Relaxed structures from a DFT study of Al(C2H5)F adsorbed on Al-terminated RuAl(100)

They can include metastable forms and reference structures, such as a clean host or a free molecule. Learned potentials proposed many of the starting structures, and made any amorphous part.

A slab (Al49C2FH5Ru36), relaxed in rev-vdW-DF2 with the first 48 atoms held:
93
Lattice="10.7907 0 0 -4.1503 9.9606 0 0 0 27.5" pbc="T T F"
Al 0 0 6
Al 4.15 0.83 6
Al 8.3 1.66 6
Al 1.66 2.49 6
Al 5.81 3.32 6
Al -0.83 4.15 6
Al 3.32 4.98 6
Al 7.471 5.81 6
Al 0.83 6.64 6
Al 4.98 7.471 6
Al -1.66 8.3 6
Al 2.49 9.131 6
Ru 2.075 0.415 7.496
Ru 6.225 1.245 7.496
Ru -0.415 2.075 7.496
Ru 3.735 2.905 7.496
Ru 7.886 3.735 7.496
Ru 1.245 4.565 7.496
Ru 5.395 5.395 7.496
Ru -1.245 6.225 7.496
Ru 2.905 7.056 7.496
Ru 7.055 7.886 7.496
Ru 0.415 8.716 7.496
Ru 4.565 9.546 7.496
Al 0 0 8.993
Al 4.15 0.83 8.993
Al 8.3 1.66 8.993
Al 1.66 2.49 8.993
Al 5.81 3.32 8.993
Al -0.83 4.15 8.993
Al 3.32 4.98 8.993
Al 7.471 5.81 8.993
Al 0.83 6.64 8.993
Al 4.98 7.471 8.993
Al -1.66 8.3 8.993
Al 2.49 9.131 8.993
Ru 2.075 0.415 10.489
Ru 6.225 1.245 10.489
Ru -0.415 2.075 10.489
Ru 3.735 2.905 10.489
Ru 7.886 3.735 10.489
Ru 1.245 4.565 10.489
Ru 5.395 5.395 10.489
Ru -1.245 6.225 10.489
Ru 2.905 7.056 10.489
Ru 7.055 7.886 10.489
Ru 0.415 8.716 10.489
Ru 4.565 9.546 10.489
Al 0.833 6.626 11.947
Al 4.146 0.856 11.991
Al 8.285 1.659 11.954
Al 1.687 2.492 11.982
Al 5.787 3.321 12.003
Al -0.828 4.154 11.953
Al 3.332 4.958 11.991
Al 7.47 5.806 11.96
Al 4.984 7.464 11.958
Al -1.662 8.3 11.953
Al 2.49 9.152 11.953
Al 6.638 9.957 11.953
Ru 2.08 0.421 13.513
Ru 6.206 1.275 13.525
Ru -0.437 2.067 13.488
Ru 7.904 3.738 13.528
Ru 1.261 4.551 13.507
Ru 5.397 5.376 13.534
Ru -1.234 6.226 13.518
Ru 2.899 7.086 13.496
Ru 7.058 7.889 13.505
Ru 0.422 8.688 13.492
Ru 4.563 9.543 13.526
Ru 3.741 2.905 14.056
Al 4.181 0.647 14.85
Al 8.294 1.645 14.773
Al 1.49 2.452 14.825
Al -0.819 4.158 14.776
Al 3.29 5.158 14.837
Al 7.481 5.83 14.771
Al 0.832 6.619 14.777
Al 4.994 7.462 14.773
Al -1.667 8.298 14.774
Al 2.488 9.163 14.775
Al 6.642 9.952 14.776
Al 6.014 3.37 14.96
Al 3.859 2.912 16.494
F 5.637 3.289 16.822
H 2.145 4.962 18.124
H 1.98 2.417 18.175
C 2.959 2.923 18.25
C 2.773 4.352 18.795
H 3.736 4.876 18.902
H 3.556 2.32 18.958
H 2.288 4.357 19.785

A slab (Al49C2FH5Ru36), relaxed in rev-vdW-DF2 with the first 48 atoms held:
93
Lattice="10.7907 0 0 -4.1503 9.9606 0 0 0 27.5" pbc="T T F"
Al 0 0 6
Al 4.15 0.83 6
Al 8.3 1.66 6
Al 1.66 2.49 6
Al 5.81 3.32 6
Al -0.83 4.15 6
Al 3.32 4.98 6
Al 7.471 5.81 6
Al 0.83 6.64 6
Al 4.98 7.471 6
Al -1.66 8.3 6
Al 2.49 9.131 6
Ru 2.075 0.415 7.496
Ru 6.225 1.245 7.496
Ru -0.415 2.075 7.496
Ru 3.735 2.905 7.496
Ru 7.886 3.735 7.496
Ru 1.245 4.565 7.496
Ru 5.395 5.395 7.496
Ru -1.245 6.225 7.496
Ru 2.905 7.056 7.496
Ru 7.055 7.886 7.496
Ru 0.415 8.716 7.496
Ru 4.565 9.546 7.496
Al 0 0 8.993
Al 4.15 0.83 8.993
Al 8.3 1.66 8.993
Al 1.66 2.49 8.993
Al 5.81 3.32 8.993
Al -0.83 4.15 8.993
Al 3.32 4.98 8.993
Al 7.471 5.81 8.993
Al 0.83 6.64 8.993
Al 4.98 7.471 8.993
Al -1.66 8.3 8.993
Al 2.49 9.131 8.993
Ru 2.075 0.415 10.489
Ru 6.225 1.245 10.489
Ru -0.415 2.075 10.489
Ru 3.735 2.905 10.489
Ru 7.886 3.735 10.489
Ru 1.245 4.565 10.489
Ru 5.395 5.395 10.489
Ru -1.245 6.225 10.489
Ru 2.905 7.056 10.489
Ru 7.055 7.886 10.489
Ru 0.415 8.716 10.489
Ru 4.565 9.546 10.489
Al 2.493 9.116 11.947
Al 4.149 0.83 11.953
Al 8.3 1.682 11.953
Al 1.659 2.487 11.952
Al 5.806 3.346 11.992
Al -0.846 4.148 11.953
Al 3.347 4.982 11.982
Al 7.447 5.81 12.003
Al 0.834 6.645 11.951
Al 4.992 7.448 11.993
Al -1.661 8.297 11.959
Al -4.147 9.953 11.958
Ru 2.077 0.417 13.503
Ru 6.232 1.218 13.495
Ru -0.418 2.072 13.523
Ru 3.741 2.912 13.516
Ru 7.865 3.765 13.528
Ru 1.224 4.558 13.486
Ru -1.227 6.229 13.522
Ru 2.923 7.041 13.509
Ru 7.055 7.864 13.537
Ru 0.426 8.717 13.517
Ru 4.559 9.576 13.495
Ru 5.402 5.398 14.082
Al 4.142 0.827 14.775
Al 8.3 1.694 14.775
Al 1.659 2.481 14.772
Al -0.832 4.135 14.771
Al 3.149 4.94 14.826
Al 0.84 6.647 14.772
Al -1.65 8.32 14.77
Al 2.491 9.108 14.778
Al -4.136 9.953 14.773
Al 5.84 3.138 14.85
Al 4.946 7.656 14.851
Al 7.684 5.858 14.961
Al 5.545 5.432 16.514
F 7.33 5.782 16.825
H 2.93 4.115 17.799
H 2.659 5.869 17.808
C 3.202 5.052 18.314
C 4.719 5.287 18.3
H 5.238 4.476 18.843
H 4.97 6.21 18.854
H 2.796 4.983 19.336

A slab (Al49C2FH5Ru36), relaxed in rev-vdW-DF2 with the first 48 atoms held:
93
Lattice="10.7907 0 0 -4.1503 9.9606 0 0 0 27.5" pbc="T T F"
Al 0 0 6
Al 4.15 0.83 6
Al 8.3 1.66 6
Al 1.66 2.49 6
Al 5.81 3.32 6
Al -0.83 4.15 6
Al 3.32 4.98 6
Al 7.471 5.81 6
Al 0.83 6.64 6
Al 4.98 7.471 6
Al -1.66 8.3 6
Al 2.49 9.131 6
Ru 2.075 0.415 7.496
Ru 6.225 1.245 7.496
Ru -0.415 2.075 7.496
Ru 3.735 2.905 7.496
Ru 7.886 3.735 7.496
Ru 1.245 4.565 7.496
Ru 5.395 5.395 7.496
Ru -1.245 6.225 7.496
Ru 2.905 7.056 7.496
Ru 7.055 7.886 7.496
Ru 0.415 8.716 7.496
Ru 4.565 9.546 7.496
Al 0 0 8.993
Al 4.15 0.83 8.993
Al 8.3 1.66 8.993
Al 1.66 2.49 8.993
Al 5.81 3.32 8.993
Al -0.83 4.15 8.993
Al 3.32 4.98 8.993
Al 7.471 5.81 8.993
Al 0.83 6.64 8.993
Al 4.98 7.471 8.993
Al -1.66 8.3 8.993
Al 2.49 9.131 8.993
Ru 2.075 0.415 10.489
Ru 6.225 1.245 10.489
Ru -0.415 2.075 10.489
Ru 3.735 2.905 10.489
Ru 7.886 3.735 10.489
Ru 1.245 4.565 10.489
Ru 5.395 5.395 10.489
Ru -1.245 6.225 10.489
Ru 2.905 7.056 10.489
Ru 7.055 7.886 10.489
Ru 0.415 8.716 10.489
Ru 4.565 9.546 10.489
Al 0.816 6.637 11.947
Al 4.143 0.831 11.958
Al 8.305 1.645 11.954
Al 1.656 2.488 11.96
Al 5.808 3.317 11.953
Al -0.827 4.154 11.953
Al 3.321 4.979 11.953
Al 7.462 5.836 11.982
Al 5.006 7.476 11.991
Al -1.686 8.303 11.991
Al 2.51 9.139 11.953
Al -4.141 9.94 12.002
Ru 2.057 0.41 13.534
Ru 6.224 1.242 13.526
Ru -0.419 2.093 13.528
Ru 3.737 2.909 13.505
Ru 7.887 3.712 13.488
Ru 1.242 4.576 13.518
Ru 5.399 5.402 13.513
Ru -1.264 6.235 13.507
Ru 2.877 7.051 13.492
Ru 0.446 8.722 13.496
Ru 4.6 9.539 13.525
Ru 7.053 7.891 14.053
Al 4.138 0.839 14.773
Al 8.289 1.648 14.774
Al 1.675 2.507 14.771
Al 5.802 3.318 14.776
Al -0.827 4.164 14.776
Al 3.321 4.973 14.774
Al 7.501 5.638 14.824
Al 0.809 6.633 14.777
Al 4.799 7.429 14.849
Al -1.484 8.341 14.837
Al 2.521 9.142 14.774
Al -0.032 0.206 14.96
Al 7.014 8 16.492
F 6.679 9.786 16.822
H -1.231 7.197 18.127
H 7.274 6.065 18.159
C 7.364 7.163 18.244
C -2.038 7.536 18.798
H -1.926 8.626 18.915
H 6.576 7.476 18.951
H -1.851 7.082 19.785

A slab (Al49C2FH5Ru36), relaxed in rev-vdW-DF2 with the first 48 atoms held:
93
Lattice="10.7907 0 0 -4.1503 9.9606 0 0 0 27.5" pbc="T T F"
Al 0 0 6
Al 4.15 0.83 6
Al 8.3 1.66 6
Al 1.66 2.49 6
Al 5.81 3.32 6
Al -0.83 4.15 6
Al 3.32 4.98 6
Al 7.471 5.81 6
Al 0.83 6.64 6
Al 4.98 7.471 6
Al -1.66 8.3 6
Al 2.49 9.131 6
Ru 2.075 0.415 7.496
Ru 6.225 1.245 7.496
Ru -0.415 2.075 7.496
Ru 3.735 2.905 7.496
Ru 7.886 3.735 7.496
Ru 1.245 4.565 7.496
Ru 5.395 5.395 7.496
Ru -1.245 6.225 7.496
Ru 2.905 7.056 7.496
Ru 7.055 7.886 7.496
Ru 0.415 8.716 7.496
Ru 4.565 9.546 7.496
Al 0 0 8.993
Al 4.15 0.83 8.993
Al 8.3 1.66 8.993
Al 1.66 2.49 8.993
Al 5.81 3.32 8.993
Al -0.83 4.15 8.993
Al 3.32 4.98 8.993
Al 7.471 5.81 8.993
Al 0.83 6.64 8.993
Al 4.98 7.471 8.993
Al -1.66 8.3 8.993
Al 2.49 9.131 8.993
Ru 2.075 0.415 10.489
Ru 6.225 1.245 10.489
Ru -0.415 2.075 10.489
Ru 3.735 2.905 10.489
Ru 7.886 3.735 10.489
Ru 1.245 4.565 10.489
Ru 5.395 5.395 10.489
Ru -1.245 6.225 10.489
Ru 2.905 7.056 10.489
Ru 7.055 7.886 10.489
Ru 0.415 8.716 10.489
Ru 4.565 9.546 10.489
Al 7.468 5.824 11.947
Al 4.165 0.832 11.954
Al 8.305 1.635 11.99
Al 1.662 2.494 11.953
Al 5.811 3.299 11.952
Al -0.829 4.151 11.953
Al 3.316 4.987 11.959
Al 0.83 6.645 11.96
Al 4.968 7.493 11.993
Al -1.662 8.296 11.952
Al 2.513 9.13 12.002
Al 6.614 9.959 11.982
Ru 2.097 0.423 13.487
Ru 6.244 1.216 13.525
Ru -0.42 2.07 13.514
Ru 3.737 2.908 13.526
Ru 7.878 3.762 13.494
Ru 1.243 4.564 13.505
Ru 5.401 5.365 13.494
Ru -1.257 6.225 13.519
Ru 2.904 7.076 13.534
Ru 7.039 7.9 13.507
Ru 0.396 8.712 13.527
Ru 4.559 9.541 14.055
Al 0.169 0.041 14.825
Al 4.155 0.846 14.773
Al 8.27 1.835 14.837
Al 1.658 2.499 14.775
Al 5.812 3.287 14.775
Al -0.823 4.154 14.774
Al 3.307 4.99 14.772
Al 7.468 5.832 14.778
Al 0.82 6.621 14.771
Al -1.672 8.293 14.776
Al 5.014 7.285 14.851
Al 2.285 9.085 14.96
Al 4.447 9.503 16.493
F 2.661 9.162 16.82
H 9.178 2.087 18.223
H 6.359 9.872 18.171
C 5.258 9.86 18.256
C 8.909 1.227 18.86
H 5.017 9.021 18.933
H 7.814 1.237 18.971
H 9.34 1.416 19.856

A slab (Al49C2FH5Ru36), relaxed in rev-vdW-DF2 with the first 48 atoms held:
93
Lattice="10.7907 0 0 -4.1503 9.9606 0 0 0 27.5" pbc="T T F"
Al 0 0 6
Al 4.15 0.83 6
Al 8.3 1.66 6
Al 1.66 2.49 6
Al 5.81 3.32 6
Al -0.83 4.15 6
Al 3.32 4.98 6
Al 7.471 5.81 6
Al 0.83 6.64 6
Al 4.98 7.471 6
Al -1.66 8.3 6
Al 2.49 9.131 6
Ru 2.075 0.415 7.496
Ru 6.225 1.245 7.496
Ru -0.415 2.075 7.496
Ru 3.735 2.905 7.496
Ru 7.886 3.735 7.496
Ru 1.245 4.565 7.496
Ru 5.395 5.395 7.496
Ru -1.245 6.225 7.496
Ru 2.905 7.056 7.496
Ru 7.055 7.886 7.496
Ru 0.415 8.716 7.496
Ru 4.565 9.546 7.496
Al 0 0 8.993
Al 4.15 0.83 8.993
Al 8.3 1.66 8.993
Al 1.66 2.49 8.993
Al 5.81 3.32 8.993
Al -0.83 4.15 8.993
Al 3.32 4.98 8.993
Al 7.471 5.81 8.993
Al 0.83 6.64 8.993
Al 4.98 7.471 8.993
Al -1.66 8.3 8.993
Al 2.49 9.131 8.993
Ru 2.075 0.415 10.489
Ru 6.225 1.245 10.489
Ru -0.415 2.075 10.489
Ru 3.735 2.905 10.489
Ru 7.886 3.735 10.489
Ru 1.245 4.565 10.489
Ru 5.395 5.395 10.489
Ru -1.245 6.225 10.489
Ru 2.905 7.056 10.489
Ru 7.055 7.886 10.489
Ru 0.415 8.716 10.489
Ru 4.565 9.546 10.489
Al 4.139 0.827 11.997
Al 8.287 1.654 11.954
Al 1.674 2.47 11.991
Al 5.795 3.315 11.97
Al -0.83 4.168 11.957
Al 3.32 4.967 11.97
Al 7.472 5.821 11.969
Al 0.829 6.644 11.972
Al 4.986 7.473 11.966
Al -1.662 8.317 11.997
Al 2.486 9.128 11.97
Al -4.123 9.958 11.982
Ru 6.231 1.244 13.528
Ru -0.425 2.084 13.458
Ru 7.882 3.737 13.509
Ru 1.242 4.561 13.524
Ru 5.393 5.396 13.515
Ru -1.246 6.228 13.54
Ru 2.917 7.045 13.522
Ru 7.063 7.901 13.535
Ru 0.409 8.717 13.536
Ru 4.572 9.547 13.518
Ru 3.715 2.882 13.553
Ru 2.104 0.407 13.651
Al 10.756 0.048 14.83
Al 8.314 1.668 14.779
Al 5.805 3.322 14.774
Al -0.838 4.138 14.78
Al 3.322 4.962 14.791
Al 7.462 5.814 14.784
Al 0.836 6.65 14.784
Al 4.998 7.473 14.793
Al 2.493 9.117 14.772
Al 4.237 0.833 14.924
Al 1.577 2.534 14.901
Al -1.651 8.234 14.918
Al 2.182 0.55 16.556
F -1.797 8.617 16.727
H 5.155 0.52 16.89
C 4.159 0.854 17.268
H 4.577 3.005 17.27
H 3.96 0.051 18.006
C 4.348 2.196 17.986
H 3.432 2.505 18.511
H 5.17 2.159 18.719
